Relaxed crystal structures

Cu2Ga2Se3S (C2), relaxed in HSE06:
{"group": "I2", "cell": {"a": 5.566, "b": 5.59, "c": 10.957, "beta": 90.4}, "sites": [["Cu", "4c", 0.7651, 0.992, 0.1182], ["Ga", "4c", 0.2446, 0.5106, 0.1233], ["S", "2a", 0, 0.7448, 0], ["Se", "2b", 0.5, 0.257, 0], ["Se", "4c", -0.0017, 0.2566, 0.2502]]}

CuGa2PSe2 (I-4m2), relaxed in HSE06:
{"group": "I-4m2", "cell": {"a": 3.907, "c": 16.938}, "sites": [["Cu", "2a", 0, 0, 0], ["Ga", "4e", 0, 0, 0.3294], ["P", "2d", 0, 0.5, 0.75], ["Se", "4f", 0, 0.5, 0.0844]]}

LiGa2SbSe2 (I-4m2), relaxed in HSE06:
{"group": "I-4m2", "cell": {"a": 4.129, "c": 17.82}, "sites": [["Li", "2a", 0, 0, 0], ["Ga", "4e", 0, 0, 0.3387], ["Sb", "2d", 0, 0.5, 0.75], ["Se", "4f", 0, 0.5, 0.0833]]}

LiGa2AsSe2 (I-4m2), relaxed in HSE06:
{"group": "I-4m2", "cell": {"a": 3.976, "c": 17.603}, "sites": [["Li", "2a", 0, 0, 0], ["Ga", "4e", 0, 0, 0.3306], ["As", "2d", 0, 0.5, 0.75], ["Se", "4f", 0, 0.5, 0.0882]]}

Ga4As2Se3 (Imm2), relaxed in HSE06:
{"group": "Imm2", "cell": {"a": 3.948, "b": 19.736, "c": 5.673}, "sites": [["Ga", "4d", 0, 0.4043, 0], ["Ga", "4d", 0, 0.2003, -0.0063], ["As", "4d", 0, 0.3024, 0.7479], ["Se", "2b", 0, 0.5, 0.7551], ["Se", "4d", 0, 0.0954, 0.766]]}

Cu2ZnGa2Se5 (C2), relaxed in HSE06:
{"group": "I2", "cell": {"a": 8.927, "b": 5.648, "c": 8.885, "beta": 90.36}, "sites": [["Zn", "2a", 0, 0, 0], ["Cu", "4c", 0.4011, -0.0241, 0.1983], ["Ga", "4c", 0.7998, -0.029, 0.4047], ["Se", "4c", 0.2044, 0.2331, 0.1036], ["Se", "4c", 0.8985, 0.7271, 0.1994], ["Se", "2b", 0.5, 0.7221, 0]]}

Cu3Ga3Se4S2 (C222), relaxed in HSE06:
{"group": "C222", "cell": {"a": 5.548, "b": 16.375, "c": 5.548}, "sites": [["Cu", "2a", 0, 0, 0], ["Cu", "4h", 0, 0.1793, 0.5], ["Ga", "2c", 0.5, 0, 0.5], ["Ga", "4g", 0, 0.3308, 0], ["Se", "8l", 0.245, 0.0867, 0.2559], ["S", "4k", 0.25, 0.25, 0.7641]]}

Cu3Ga3Se4S2 (C2), relaxed in HSE06:
{"group": "C2", "cell": {"a": 5.586, "b": 16.382, "c": 5.513, "beta": 90.03}, "sites": [["Cu", "2a", 0, 0.003, 0], ["Ga", "2b", 0, 0.4953, 0.5], ["Cu", "2b", 0, 0.1486, 0.5], ["Ga", "2a", 0, 0.6541, 0], ["Cu", "2b", 0, 0.8226, 0.5], ["Ga", "2a", 0, 0.3268, 0], ["S", "4c", 0.26, 0.0754, 0.2534], ["Se", "4c", 0.2461, 0.2387, 0.7502], ["Se", "4c", 0.2565, 0.4113, 0.2519]]}

Cu2Ga2Se3S (Fmm2), relaxed in HSE06:
{"group": "Fmm2", "cell": {"a": 7.798, "b": 7.723, "c": 11.296}, "sites": [["Cu", "8d", 0.2351, 0, 0.88], ["Ga", "8c", 0, 0.2448, 0.1214], ["S", "4a", 0, 0, 0.0013], ["Se", "4a", 0, 0, 0.4941], ["Se", "8b", 0.25, 0.25, 0.2494]]}

Cu2Ga2Se3S (Pm), relaxed in HSE06:
{"group": "Pm", "cell": {"a": 6.838, "b": 3.848, "c": 6.475, "beta": 89.93}, "sites": [["Cu", "1a", 0, 0, 0.015], ["Cu", "1a", 0.3243, 0, 0.4837], ["Ga", "1b", 0.5118, 0.5, -0.02], ["Ga", "1b", 0.8369, 0.5, 0.4813], ["S", "1a", 1.0024, 0, 0.3682], ["Se", "1b", 0.5059, 0.5, 0.3544], ["Se", "1a", 0.3286, 0, 0.8603], ["Se", "1b", 0.8426, 0.5, 0.8565]]}
